Relaxed structures from a DFT study of the reaction N-H* + Hf(NMe2)4 → N-Hf(NMe2)3* + HNMe2 (first ligand exchange) on β-Si3N4(10-10) with 4.5 NH2 and 4.5 NH per nm²

They can include metastable forms and reference structures, such as a clean host or a free molecule. Learned potentials proposed many of the starting structures, and made any amorphous part.

A slab (H30N54Si36), relaxed in r2SCAN+rVV10 with the first 48 atoms held:
120
Lattice="11.5584 0 0 -1.5723 11.451 0 0 0 27.5" pbc="T T F"
H 10.957 0.417 6
H 8.768 2.325 6
H 6.58 4.234 6
H 4.391 6.142 6
H 2.203 8.051 6
H 0.014 9.96 6
H 4.838 0.961 7.159
H 2.649 2.869 7.159
H 0.461 4.778 7.159
H 9.831 6.686 7.159
H 7.642 8.595 7.159
H 5.454 10.504 7.159
Si 10.872 0.317 7.477
Si 8.683 2.225 7.477
Si 6.495 4.134 7.477
Si 4.306 6.042 7.477
Si 2.118 7.951 7.477
Si -0.071 9.859 7.477
N 5.232 0.477 7.955
N 9.247 0.663 7.975
N 3.044 2.386 7.955
N 7.058 2.571 7.975
N 0.855 4.294 7.955
N 4.87 4.48 7.975
N 10.225 6.203 7.955
N 2.681 6.388 7.975
N 8.037 8.111 7.955
N 0.493 8.297 7.975
N 5.848 10.02 7.955
N 9.863 10.205 7.975
N 0.355 1.511 8.179
N 9.725 3.42 8.179
N 7.536 5.328 8.179
N 5.348 7.237 8.179
N 3.159 9.145 8.179
N 0.971 11.054 8.179
Si 1.998 1.187 8.629
Si -0.191 3.095 8.629
Si 9.18 5.003 8.629
Si 6.991 6.912 8.629
Si 4.803 8.82 8.629
Si 2.614 10.729 8.629
Si 6.138 1.516 8.997
Si 3.95 3.425 8.997
Si 1.761 5.333 8.997
Si -0.427 7.242 8.997
Si 8.943 9.15 8.997
Si 6.754 11.059 8.997
N 7.25 0.599 9.944
N 5.062 2.508 9.944
N 2.873 4.416 9.944
N 0.685 6.325 9.944
N 10.055 8.233 9.944
N 7.866 10.142 9.944
N 2.126 1.267 10.358
N -0.063 3.176 10.358
N 9.307 5.084 10.359
N 7.119 6.993 10.358
N 4.93 8.901 10.358
N 2.742 10.809 10.358
Si 3.241 0.343 11.31
Si 1.052 2.252 11.309
Si 10.422 4.16 11.309
Si 8.234 6.069 11.31
Si 6.045 7.977 11.31
Si 3.857 9.886 11.309
Si 7.369 0.724 11.67
Si 5.181 2.633 11.67
Si 2.992 4.541 11.67
Si 0.804 6.45 11.67
Si 10.174 8.358 11.67
Si 7.985 10.267 11.67
N 9.002 0.39 12.145
N 6.814 2.299 12.144
N 4.626 4.208 12.145
N 2.437 6.116 12.144
N 0.249 8.025 12.144
N 9.619 9.933 12.144
N 4.142 1.418 12.308
N 1.954 3.327 12.308
N -0.234 5.235 12.308
N 9.136 7.143 12.308
N 6.947 9.052 12.307
N 4.759 10.961 12.307
N 0.158 1.21 12.369
N 9.529 3.118 12.369
N 7.34 5.027 12.369
N 5.152 6.935 12.369
N 2.963 8.844 12.369
N 0.775 10.752 12.369
Si 10.087 1.543 12.844
Si 7.899 3.452 12.845
Si 5.71 5.36 12.845
Si 3.522 7.268 12.845
Si 1.333 9.177 12.845
Si -0.855 11.086 12.845
H 4.525 0.96 13.125
H 2.339 2.867 13.124
H 0.152 4.775 13.123
H 9.522 6.683 13.123
H 7.329 8.595 13.126
H 5.141 10.503 13.126
N 10.036 1.282 14.554
N 7.848 3.191 14.554
N 5.659 5.099 14.554
N 3.47 7.007 14.554
N 1.281 8.915 14.554
N -0.906 10.826 14.554
H 9.126 1.521 14.938
H 6.939 3.432 14.938
H 4.75 5.34 14.938
H 2.56 7.247 14.938
H 0.371 9.155 14.938
H 9.744 11.069 14.939
H 10.74 1.796 15.071
H 8.554 3.702 15.07
H 6.365 5.612 15.07
H 4.175 7.521 15.071
H 1.986 9.428 15.071
H -0.199 11.336 15.07

A slab (C8H54HfN58Si36), relaxed in r2SCAN+rVV10 with the first 48 atoms held:
157
Lattice="11.5584 0 0 -1.5723 11.451 0 0 0 27.5" pbc="T T F"
H 10.957 0.417 6
H 8.768 2.325 6
H 6.58 4.234 6
H 4.391 6.142 6
H 2.203 8.051 6
H 0.014 9.96 6
H 4.838 0.961 7.159
H 2.649 2.869 7.159
H 0.461 4.778 7.159
H 9.831 6.686 7.159
H 7.642 8.595 7.159
H 5.454 10.504 7.159
Si 10.872 0.317 7.477
Si 8.683 2.225 7.477
Si 6.495 4.134 7.477
Si 4.306 6.042 7.477
Si 2.118 7.951 7.477
Si -0.071 9.859 7.477
N 5.232 0.477 7.955
N 9.247 0.663 7.975
N 3.044 2.386 7.955
N 7.058 2.571 7.975
N 0.855 4.294 7.955
N 4.87 4.48 7.975
N 10.225 6.203 7.955
N 2.681 6.388 7.975
N 8.037 8.111 7.955
N 0.493 8.297 7.975
N 5.848 10.02 7.955
N 9.863 10.205 7.975
N 0.355 1.511 8.179
N 9.725 3.42 8.179
N 7.536 5.328 8.179
N 5.348 7.237 8.179
N 3.159 9.145 8.179
N 0.971 11.054 8.179
Si 1.998 1.187 8.629
Si -0.191 3.095 8.629
Si 9.18 5.003 8.629
Si 6.991 6.912 8.629
Si 4.803 8.82 8.629
Si 2.614 10.729 8.629
Si 6.138 1.516 8.997
Si 3.95 3.425 8.997
Si 1.761 5.333 8.997
Si -0.427 7.242 8.997
Si 8.943 9.15 8.997
Si 6.754 11.059 8.997
N 7.252 0.603 9.946
N 5.065 2.508 9.941
N 2.874 4.42 9.943
N 10.055 8.231 9.945
N 7.867 10.142 9.946
N 0.692 6.326 9.952
N 2.121 1.27 10.357
N -0.072 3.175 10.356
N 9.302 5.084 10.359
N 7.111 6.987 10.355
N 4.925 8.902 10.356
N 2.742 10.819 10.357
Si 3.244 0.358 11.312
Si 1.054 2.262 11.31
Si 10.433 4.176 11.313
Si 8.244 6.083 11.312
Si 6.056 7.99 11.303
Si 3.864 9.904 11.306
Si 7.379 0.733 11.671
Si 5.19 2.642 11.663
Si 3.002 4.55 11.665
Si 0.818 6.464 11.681
Si 10.187 8.375 11.67
Si 7.999 10.277 11.672
N 9.014 0.407 12.144
N 4.645 4.226 12.111
N 0.267 8.046 12.133
N 9.637 9.956 12.142
N 6.826 2.313 12.156
N 2.462 6.129 12.18
N 4.157 1.432 12.297
N 1.968 3.338 12.277
N -0.218 5.249 12.293
N 9.145 7.165 12.28
N 6.947 9.073 12.285
N 4.763 10.979 12.306
N 0.168 1.238 12.397
N 9.543 3.147 12.397
N 7.354 5.054 12.4
N 5.167 6.955 12.381
N 2.972 8.87 12.373
N 0.787 10.776 12.386
Si 5.71 5.382 12.833
Si 3.542 7.305 12.843
Si 10.091 1.559 12.855
Si 7.907 3.47 12.851
Si 1.338 9.197 12.853
Si -0.845 11.106 12.868
H 4.48 1.005 13.155
H 2.155 3.015 13.216
H -0.021 4.922 13.229
H 9.26 6.9 13.248
H 7.143 8.734 13.217
H 5.106 10.54 13.152
N 10.026 1.243 14.55
H 2.622 4.793 14.488
N 1.261 8.892 14.548
N 7.791 3.286 14.562
N 5.56 5.099 14.558
N 3.547 7.243 14.601
N -0.889 10.815 14.565
H 4.875 4.366 14.735
H 7.983 7.956 14.76
H 6.447 4.719 14.904
H 2.579 7.302 14.925
H 3.945 8.143 14.88
H 0.329 9.045 14.92
H 6.257 9.711 14.918
H 9.111 1.188 14.969
H 7.166 2.62 14.988
H 9.766 11.025 14.973
H 1.91 9.403 15.135
H -0.171 11.28 15.106
H 10.645 1.771 15.152
H 8.576 3.486 15.16
H 2.372 3.276 15.386
C 2.369 4.385 15.469
H 1.31 4.662 15.66
C 7.633 7.584 15.742
H 7.828 6.508 15.775
C 6.015 9.286 15.914
N 6.24 7.866 15.991
H 4.973 9.532 16.145
N 3.261 4.868 16.477
Hf 4.812 6.344 16.479
H 8.295 8.059 16.488
H 6.639 9.849 16.632
H 5.423 3.343 17.058
H 1.839 7.03 17.148
H 7.162 3.383 17.455
N 6.14 5.233 17.624
C 6.169 3.793 17.72
N 3.766 7.66 17.702
H 1.935 8.732 17.654
H 2.918 3.242 17.804
C 2.871 4.345 17.771
C 2.328 7.716 17.844
H 1.838 4.628 18.036
H 8.146 5.461 18.276
H 7.125 6.899 18.436
C 7.125 5.811 18.512
H 5.477 8.54 18.543
H 4.057 9.599 18.519
H 3.528 4.726 18.557
H 5.956 3.439 18.742
C 4.391 8.555 18.652
H 2.002 7.447 18.861
H 6.935 5.545 19.564
H 4.151 8.279 19.691

A slab (C8H54HfN58Si36), relaxed in r2SCAN+rVV10 with the first 48 atoms held:
157
Lattice="11.5584 0 0 -1.5723 11.451 0 0 0 27.5" pbc="T T F"
H 10.957 0.417 6
H 8.768 2.325 6
H 6.58 4.234 6
H 4.391 6.142 6
H 2.203 8.051 6
H 0.014 9.96 6
H 4.838 0.961 7.159
H 2.649 2.869 7.159
H 0.461 4.778 7.159
H 9.831 6.686 7.159
H 7.642 8.595 7.159
H 5.454 10.504 7.159
Si 10.872 0.317 7.477
Si 8.683 2.225 7.477
Si 6.495 4.134 7.477
Si 4.306 6.042 7.477
Si 2.118 7.951 7.477
Si -0.071 9.859 7.477
N 5.232 0.477 7.955
N 9.247 0.663 7.975
N 3.044 2.386 7.955
N 7.058 2.571 7.975
N 0.855 4.294 7.955
N 4.87 4.48 7.975
N 10.225 6.203 7.955
N 2.681 6.388 7.975
N 8.037 8.111 7.955
N 0.493 8.297 7.975
N 5.848 10.02 7.955
N 9.863 10.205 7.975
N 0.355 1.511 8.179
N 9.725 3.42 8.179
N 7.536 5.328 8.179
N 5.348 7.237 8.179
N 3.159 9.145 8.179
N 0.971 11.054 8.179
Si 1.998 1.187 8.629
Si -0.191 3.095 8.629
Si 9.18 5.003 8.629
Si 6.991 6.912 8.629
Si 4.803 8.82 8.629
Si 2.614 10.729 8.629
Si 6.138 1.516 8.997
Si 3.95 3.425 8.997
Si 1.761 5.333 8.997
Si -0.427 7.242 8.997
Si 8.943 9.15 8.997
Si 6.754 11.059 8.997
N 7.252 0.601 9.946
N 5.063 2.505 9.936
N 2.875 4.419 9.943
N 10.055 8.232 9.948
N 7.867 10.142 9.947
N 0.691 6.328 9.951
N 2.124 1.276 10.353
N -0.073 3.177 10.356
N 9.304 5.089 10.359
N 7.111 6.99 10.361
N 4.927 8.898 10.36
N 2.743 10.815 10.356
Si 3.246 0.361 11.303
Si 1.057 2.265 11.308
Si 10.43 4.175 11.313
Si 8.246 6.084 11.313
Si 6.057 7.994 11.314
Si 3.866 9.902 11.309
Si 7.382 0.734 11.671
Si 5.19 2.636 11.653
Si 2.998 4.55 11.668
Si 0.816 6.461 11.679
Si 10.184 8.374 11.675
Si 7.999 10.285 11.673
N 9.018 0.414 12.147
N 6.823 2.314 12.143
N 4.645 4.22 12.1
N 0.264 8.042 12.149
N 9.634 9.954 12.144
N 2.458 6.13 12.166
N 4.159 1.43 12.282
N 1.962 3.345 12.275
N -0.227 5.254 12.299
N 9.139 7.166 12.296
N 6.949 9.078 12.295
N 4.768 10.975 12.304
N 0.169 1.236 12.382
N 9.537 3.148 12.395
N 7.354 5.05 12.396
N 5.168 6.956 12.404
N 2.973 8.864 12.376
N 0.783 10.78 12.369
Si 7.902 3.462 12.849
Si 5.705 5.369 12.807
Si 1.339 9.208 12.836
Si 10.099 1.566 12.864
Si 3.53 7.293 12.853
Si -0.846 11.11 12.857
H 4.419 1.053 13.182
H 2.109 3.085 13.24
H 0.025 4.887 13.208
H 9.364 6.82 13.218
H 7.192 8.726 13.212
H 5.106 10.546 13.155
N 7.826 3.155 14.544
N 5.538 5.052 14.532
N 10.071 1.281 14.566
H 5.189 4.103 14.625
N 3.461 7.19 14.606
H 6.609 7.292 14.586
N 1.286 8.975 14.551
N -0.894 10.833 14.56
H 2.912 2.168 14.697
H 1.005 3.684 14.869
H 2.54 7.579 14.86
H 0.351 9.143 14.914
H 9.747 11.032 14.946
H 9.175 1.505 14.981
H 6.966 2.879 14.99
H 6.436 5.085 15.004
H 4.148 7.839 15.007
H 10.795 1.763 15.085
H 1.913 9.582 15.069
H -0.212 11.361 15.092
H 8.41 3.667 15.189
H 4.38 2.541 15.621
C 3.293 2.695 15.594
N 2.952 4.092 15.628
H 1.207 5.272 15.618
C 6.797 7.61 15.614
H 6.95 8.707 15.591
C 1.517 4.226 15.691
H 7.779 7.188 15.918
Hf 4.162 5.728 16.393
H 2.89 2.137 16.462
N 5.722 7.228 16.489
H 1.331 7.297 16.456
H 1.09 3.825 16.631
H 7.184 5.274 17.251
C 1.55 7.19 17.519
H 7.183 3.521 17.585
N 5.284 4.463 17.595
H 6.011 8.919 17.74
C 6.705 4.486 17.837
N 2.798 6.498 17.75
C 5.96 7.819 17.793
H 0.7 6.659 17.978
H 1.558 8.205 17.952
H 5.019 2.421 18.137
H 6.916 7.483 18.234
H 3.571 3.442 18.255
C 4.655 3.43 18.392
H 5.167 7.562 18.495
H 6.944 4.673 18.896
C 2.998 6.361 19.182
H 3.93 5.839 19.401
H 4.856 3.576 19.465
H 2.176 5.798 19.651
H 3.036 7.343 19.682

A slab (C8H54HfN58Si36), relaxed in r2SCAN+rVV10 with the first 48 atoms held:
157
Lattice="11.5584 0 0 -1.5723 11.451 0 0 0 27.5" pbc="T T F"
H 10.957 0.417 6
H 8.768 2.325 6
H 6.58 4.234 6
H 4.391 6.142 6
H 2.203 8.051 6
H 0.014 9.96 6
H 4.838 0.961 7.159
H 2.649 2.869 7.159
H 0.461 4.778 7.159
H 9.831 6.686 7.159
H 7.642 8.595 7.159
H 5.454 10.504 7.159
Si 10.872 0.317 7.477
Si 8.683 2.225 7.477
Si 6.495 4.134 7.477
Si 4.306 6.042 7.477
Si 2.118 7.951 7.477
Si -0.071 9.859 7.477
N 5.232 0.477 7.955
N 9.247 0.663 7.975
N 3.044 2.386 7.955
N 7.058 2.571 7.975
N 0.855 4.294 7.955
N 4.87 4.48 7.975
N 10.225 6.203 7.955
N 2.681 6.388 7.975
N 8.037 8.111 7.955
N 0.493 8.297 7.975
N 5.848 10.02 7.955
N 9.863 10.205 7.975
N 0.355 1.511 8.179
N 9.725 3.42 8.179
N 7.536 5.328 8.179
N 5.348 7.237 8.179
N 3.159 9.145 8.179
N 0.971 11.054 8.179
Si 1.998 1.187 8.629
Si -0.191 3.095 8.629
Si 9.18 5.003 8.629
Si 6.991 6.912 8.629
Si 4.803 8.82 8.629
Si 2.614 10.729 8.629
Si 6.138 1.516 8.997
Si 3.95 3.425 8.997
Si 1.761 5.333 8.997
Si -0.427 7.242 8.997
Si 8.943 9.15 8.997
Si 6.754 11.059 8.997
N 7.252 0.601 9.944
N 5.064 2.511 9.943
N 2.878 4.422 9.949
N 10.055 8.23 9.946
N 0.692 6.325 9.952
N 7.864 10.137 9.951
N 2.121 1.275 10.357
N -0.067 3.179 10.357
N 9.304 5.087 10.359
N 7.115 6.99 10.352
N 4.923 8.906 10.351
N 2.741 10.826 10.353
Si 3.242 0.359 11.31
Si 1.055 2.265 11.312
Si 10.433 4.177 11.312
Si 8.244 6.086 11.312
Si 6.054 7.99 11.295
Si 3.861 9.906 11.297
Si 7.375 0.726 11.666
Si 5.185 2.642 11.666
Si 3.005 4.55 11.674
Si 0.814 6.463 11.682
Si 10.184 8.374 11.672
Si 7.991 10.265 11.681
N 6.823 2.307 12.139
N 4.646 4.222 12.142
N 0.264 8.044 12.135
N 9.632 9.953 12.148
N 9.006 0.398 12.15
N 2.456 6.126 12.184
N 4.149 1.433 12.3
N 1.966 3.339 12.288
N -0.219 5.247 12.295
N 5.155 6.946 12.346
N 9.142 7.166 12.281
N 6.934 9.066 12.288
N 4.751 10.98 12.303
N 0.164 1.237 12.392
N 9.541 3.14 12.388
N 7.356 5.051 12.397
N 2.964 8.87 12.352
N 0.782 10.775 12.378
Si 10.086 1.553 12.85
Si 7.903 3.462 12.829
Si 5.716 5.395 12.841
Si 3.541 7.31 12.818
Si 1.335 9.197 12.844
Si -0.848 11.106 12.864
H 4.484 0.997 13.149
H 2.188 2.993 13.212
H -0.014 4.917 13.227
H 5.079 10.55 13.159
H 9.192 6.958 13.268
H 7.006 8.778 13.257
N 10.014 1.24 14.543
N 7.75 3.258 14.542
N 1.268 8.902 14.544
H 2.591 5.002 14.595
N 5.639 5.19 14.584
N 3.571 7.289 14.576
N -0.881 10.821 14.563
H 3.935 8.219 14.795
H 6.284 10.178 14.771
H 7.203 2.485 14.889
H 4.846 4.607 14.857
H 6.464 4.634 14.851
H 2.61 7.321 14.92
H 8.127 8.687 14.906
H 0.337 9.064 14.916
H 9.116 1.062 14.963
H 9.778 11.036 14.977
H 8.564 3.394 15.122
H 1.918 9.424 15.12
H -0.158 11.291 15.095
H 10.599 1.773 15.172
H 2.417 3.505 15.531
H 7.898 7.037 15.495
C 2.433 4.613 15.603
N 6.169 8.232 15.626
C 5.854 9.636 15.639
H 4.77 9.813 15.643
C 7.607 8.077 15.671
H 1.404 4.903 15.9
H 7.796 5.131 16.414
Hf 4.954 6.598 16.432
N 3.432 5.078 16.523
H 6.248 10.161 16.531
H 8.047 8.376 16.641
H 1.955 7.053 17.326
C 7.592 5.16 17.485
N 3.864 7.84 17.671
H 1.971 8.793 17.694
H 3.265 3.361 17.763
H 7.588 4.117 17.849
C 3.2 4.462 17.813
N 6.349 5.836 17.768
C 2.443 7.822 17.927
H 8.447 5.66 17.968
H 2.197 4.7 18.21
H 4.15 9.876 18.22
H 5.593 8.845 18.316
C 4.511 8.863 18.466
H 3.931 4.797 18.55
H 2.219 7.617 18.987
C 6.173 5.919 19.206
H 5.249 6.439 19.459
H 4.321 8.714 19.541
H 6.136 4.919 19.67
H 7.007 6.459 19.682

A slab (C8H54HfN58Si36), relaxed in r2SCAN+rVV10 with the first 48 atoms held:
157
Lattice="11.5584 0 0 -1.5723 11.451 0 0 0 27.5" pbc="T T F"
H 10.956 0.417 6
H 8.768 2.326 6
H 6.58 4.234 6
H 4.391 6.142 6
H 2.203 8.051 6
H 0.014 9.96 6
H 4.838 0.961 7.159
H 2.649 2.87 7.159
H 0.461 4.778 7.159
H 9.831 6.686 7.159
H 7.642 8.595 7.159
H 5.454 10.504 7.159
Si 10.872 0.317 7.477
Si 8.683 2.225 7.477
Si 6.495 4.134 7.477
Si 4.306 6.042 7.477
Si 2.118 7.951 7.477
Si -0.071 9.859 7.477
N 5.232 0.477 7.956
N 9.247 0.663 7.975
N 3.044 2.386 7.956
N 7.058 2.571 7.975
N 0.855 4.294 7.956
N 4.87 4.48 7.975
N 10.225 6.203 7.956
N 2.681 6.388 7.975
N 8.037 8.111 7.956
N 0.493 8.297 7.975
N 5.848 10.02 7.956
N 9.863 10.205 7.975
N 0.355 1.511 8.179
N 9.725 3.42 8.179
N 7.536 5.328 8.179
N 5.348 7.237 8.179
N 3.159 9.145 8.179
N 0.971 11.054 8.179
Si 1.998 1.186 8.629
Si -0.19 3.095 8.629
Si 9.18 5.004 8.629
Si 6.991 6.912 8.629
Si 4.802 8.82 8.629
Si 2.614 10.729 8.629
Si 6.138 1.516 8.997
Si 3.95 3.425 8.997
Si 1.761 5.333 8.997
Si -0.427 7.242 8.997
Si 8.943 9.15 8.997
Si 6.754 11.059 8.997
N 7.252 0.602 9.943
N 5.063 2.509 9.944
N 2.876 4.419 9.942
N 0.684 6.323 9.943
N 10.054 8.234 9.943
N 7.866 10.142 9.945
N 2.122 1.261 10.361
N -0.064 3.173 10.36
N 9.308 5.085 10.359
N 7.119 6.994 10.359
N 4.927 8.898 10.359
N 2.737 10.806 10.36
Si 3.238 0.34 11.314
Si 1.051 2.249 11.312
Si 10.424 4.161 11.311
Si 8.236 6.072 11.31
Si 6.046 7.979 11.31
Si 3.855 9.885 11.31
Si 7.371 0.725 11.669
Si 5.182 2.633 11.67
Si 2.993 4.544 11.667
Si 0.805 6.452 11.668
Si 10.177 8.364 11.669
Si 7.99 10.268 11.671
N 9.004 0.392 12.145
N 4.626 4.207 12.146
N 2.439 6.119 12.142
N 0.253 8.029 12.133
N 9.624 9.939 12.145
N 6.815 2.299 12.151
N 4.145 1.417 12.305
N 1.957 3.328 12.301
N -0.231 5.236 12.309
N 9.139 7.147 12.307
N 6.949 9.054 12.308
N 4.763 10.959 12.301
N 0.162 1.213 12.384
N 9.53 3.119 12.371
N 7.34 5.03 12.368
N 5.154 6.938 12.374
N 2.967 8.849 12.382
N 0.781 10.756 12.391
Si 10.087 1.543 12.848
Si 7.901 3.457 12.845
Si 5.71 5.361 12.845
Si 3.522 7.269 12.847
Si 1.334 9.174 12.855
Si -0.851 11.086 12.868
H 4.533 0.954 13.117
H 2.35 2.865 13.11
H 0.159 4.774 13.121
H 9.525 6.687 13.123
H 7.332 8.593 13.125
H 5.158 10.489 13.106
N 10.021 1.282 14.557
N 7.85 3.216 14.558
N 5.653 5.098 14.556
N 3.462 7.002 14.556
N 1.239 8.869 14.552
N -0.911 10.815 14.571
H 6.205 0.912 14.841
H 9.107 1.511 14.936
H 1.667 2.096 14.894
H 6.95 3.499 14.94
H 4.736 5.329 14.929
H 2.542 7.237 14.921
H 0.305 9.073 14.896
H 9.743 11.064 14.959
H 10.716 1.805 15.078
H 3.426 2.235 15.079
H 8.577 3.71 15.063
H 6.34 5.635 15.073
H 4.147 7.534 15.081
H -0.184 11.266 15.12
H 3.276 11.251 15.092
H 1.888 9.369 15.151
H 4.933 10.696 15.37
C 5.828 0.109 15.49
C 2.474 2.313 15.612
H 2.352 3.362 15.925
N 2.437 1.406 16.738
N 5.723 0.525 16.874
H 0.328 1.149 16.879
H 7.425 1.773 16.858
H 0.373 8.397 17.101
H 2.756 7.925 17.167
H 7.733 0.113 17.385
C 6.998 0.933 17.421
C 1.186 1.507 17.468
H -0.23 9.971 17.629
Hf 3.882 0.298 17.679
N 1.862 9.757 17.742
H 0.975 2.544 17.769
H 3.872 9.146 17.814
C 0.524 9.205 17.831
C 2.867 8.726 17.913
H 1.217 0.906 18.385
H 6.879 1.236 18.463
H 0.324 8.786 18.828
H 2.797 8.25 18.903
H 3.782 2.917 18.989
N 4.001 0.917 19.607
C 3.891 2.331 19.908
H 4.783 2.703 20.435
H 3.021 2.548 20.546
H 2.623 10.508 20.55
C 4.13 0.117 20.804
H 5.03 0.385 21.376
H 3.269 0.249 21.478

A slab (H30N54Si36), relaxed in r2SCAN+rVV10 with the first 48 atoms held:
120
Lattice="11.5584 0 0 -1.5723 11.451 0 0 0 27.5" pbc="T T F"
H 10.956 0.417 6
H 8.768 2.326 6
H 6.58 4.234 6
H 4.391 6.142 6
H 2.203 8.051 6
H 0.014 9.96 6
H 4.838 0.961 7.159
H 2.649 2.87 7.159
H 0.461 4.778 7.159
H 9.831 6.686 7.159
H 7.642 8.595 7.159
H 5.454 10.504 7.159
Si 10.872 0.317 7.477
Si 8.683 2.225 7.477
Si 6.495 4.134 7.477
Si 4.306 6.042 7.477
Si 2.118 7.951 7.477
Si -0.071 9.859 7.477
N 5.232 0.477 7.956
N 9.247 0.663 7.975
N 3.044 2.386 7.956
N 7.058 2.571 7.975
N 0.855 4.294 7.956
N 4.87 4.48 7.975
N 10.225 6.203 7.956
N 2.681 6.388 7.975
N 8.037 8.111 7.956
N 0.493 8.297 7.975
N 5.848 10.02 7.956
N 9.863 10.205 7.975
N 0.355 1.511 8.179
N 9.725 3.42 8.179
N 7.536 5.328 8.179
N 5.348 7.237 8.179
N 3.159 9.145 8.179
N 0.971 11.054 8.179
Si 1.998 1.186 8.629
Si -0.19 3.095 8.629
Si 9.18 5.004 8.629
Si 6.991 6.912 8.629
Si 4.802 8.82 8.629
Si 2.614 10.729 8.629
Si 6.138 1.516 8.997
Si 3.95 3.425 8.997
Si 1.761 5.333 8.997
Si -0.427 7.242 8.997
Si 8.943 9.15 8.997
Si 6.754 11.059 8.997
N 7.25 0.6 9.946
N 5.061 2.504 9.941
N 2.873 4.416 9.943
N 0.69 6.326 9.948
N 10.056 8.234 9.947
N 7.865 10.142 9.946
N 2.122 1.27 10.357
N -0.067 3.182 10.357
N 9.304 5.089 10.359
N 7.12 6.998 10.357
N 4.925 8.902 10.358
N 2.734 10.81 10.358
Si 3.226 0.336 11.31
Si 1.043 2.251 11.305
Si 10.422 4.169 11.309
Si 8.233 6.078 11.309
Si 6.041 7.978 11.307
Si 3.845 9.882 11.309
Si 7.367 0.715 11.673
Si 5.173 2.611 11.663
Si 2.985 4.533 11.668
Si 0.814 6.456 11.68
Si 10.185 8.359 11.677
Si 7.983 10.263 11.674
N 4.617 4.181 12.134
N 0.261 8.028 12.148
N 8.997 0.389 12.151
N 6.805 2.291 12.154
N 2.452 6.104 12.166
N 9.613 9.93 12.152
N 4.133 1.406 12.314
N 1.949 3.318 12.31
N -0.228 5.235 12.308
N 9.14 7.143 12.31
N 6.94 9.05 12.306
N 4.749 10.959 12.303
N 0.141 1.212 12.353
N 9.515 3.129 12.365
N 7.324 5.036 12.368
N 5.144 6.925 12.353
N 2.947 8.846 12.361
N 0.753 10.757 12.365
Si 10.078 1.551 12.842
Si 7.885 3.459 12.829
Si 5.68 5.354 12.81
Si -0.869 11.094 12.846
Si 3.512 7.295 12.851
Si 1.327 9.205 12.886
H 4.539 0.916 13.102
H 2.364 2.828 13.093
H 0.157 4.769 13.121
H 9.523 6.685 13.127
H 7.307 8.604 13.137
H 5.091 10.524 13.15
N 7.84 3.2 14.544
N 5.443 5.132 14.511
N 10.039 1.313 14.554
N 3.384 7.251 14.574
N 1.307 9.153 14.597
N -0.918 10.878 14.556
H 4.984 4.296 14.833
H 9.141 1.583 14.943
H 6.923 3.255 14.96
H 3.902 6.474 14.97
H 3.698 8.108 15.015
H 1.677 8.292 14.981
H 0.397 9.372 14.985
H 9.74 11.128 14.951
H 10.763 1.816 15.053
H 8.471 3.782 15.082
H -0.188 11.361 15.064
H 6.092 5.493 15.192
